Relaxed structures from a DFT study of the aqueous oxidation of the Si-H bond of Si(GeH3)(OH)2-H (a cluster model of SiGe) by H2O2; 3 further explicit waters, multistep oxidation

They can include metastable forms and fragments. Learned potentials proposed many of the starting structures.

The reactants' complex (1 Ge, 14 H, 7 O and 1 Si atoms, singlet), relaxed in B3LYP-D4 in a continuum of water:
23
pbc="F F F"
O 0.743 1.026 -0.856
Si -0.89 1.016 -1.135
O -1.749 0.59 0.211
Ge -1.234 -0.564 -2.893
H -1.347 2.39 -1.451
O 1.291 -1.533 1.18
O 1.809 -1.361 -0.152
O -1.318 -2.094 0.674
O 1.742 2.678 0.95
O 1.674 0.69 2.794
H 1.111 1.705 -0.213
H -1.689 -0.358 0.475
H -2.695 -0.524 -3.392
H -0.949 -1.997 -2.393
H -0.313 -0.291 -4.101
H 0.346 -1.802 1.026
H 1.469 -0.462 -0.413
H -1.447 -2.558 -0.17
H -1.809 -2.612 1.333
H 1.704 2.032 1.703
H 1.132 3.392 1.193
H 1.497 -0.098 2.227
H 0.921 0.736 3.402

The products' complex (1 Ge, 14 H, 7 O and 1 Si atoms, singlet), relaxed in B3LYP-D4 in a continuum of water:
23
pbc="F F F"
O 1.694 -1.182 -0.105
Si 0.799 -0.963 1.248
O 1.881 -1.319 2.44
Ge -1.135 -2.365 1.262
H -0.56 0.861 1.063
O 0.331 0.608 1.441
O 0.382 -0.731 -2.401
O 1.595 2.528 -0.159
O -0.366 1.864 -1.927
O -1.962 1.277 0.234
H -1.542 1.51 -0.628
H 1.61 -1.18 3.36
H -1.909 -2.252 2.593
H -0.758 -3.847 1.057
H -2.101 -1.962 0.126
H 1.231 -1.041 -0.977
H -0.423 -1.271 -2.426
H 1.28 1.857 0.489
H 2.478 2.225 -0.422
H 0.064 0.201 -2.316
H 0.394 2.205 -1.389
H -0.524 2.515 -2.627
H -2.457 0.461 0.062

An intermediate (1 Ge, 14 H, 7 O and 1 Si atoms, singlet), relaxed in B3LYP-D4 in a continuum of water:
23
pbc="F F F"
O 0.576 -1.073 -0.291
Si -0.24 -0.661 1.11
O -2.025 -1.131 -0.008
Ge -1.076 1.583 1.193
H -0.768 -1.76 1.947
O 1.997 0.585 1.812
O 1.113 -0.497 2.222
O 3.31 -1.024 -0.041
O -2.441 0.454 -2.103
O 0.236 0.439 -2.556
H 1.56 -1.145 -0.21
H -2.223 -0.551 -0.803
H -2.618 1.651 1.141
H -0.549 2.421 0.006
H -0.63 2.294 2.49
H 3.712 -1.827 0.324
H 2.15 1.049 2.654
H 0.401 -0.137 -1.77
H 3.225 -0.414 0.719
H -2.705 1.334 -1.795
H -2.01 -2.042 -0.346
H 0.499 -0.094 -3.322
H -1.49 0.546 -2.372
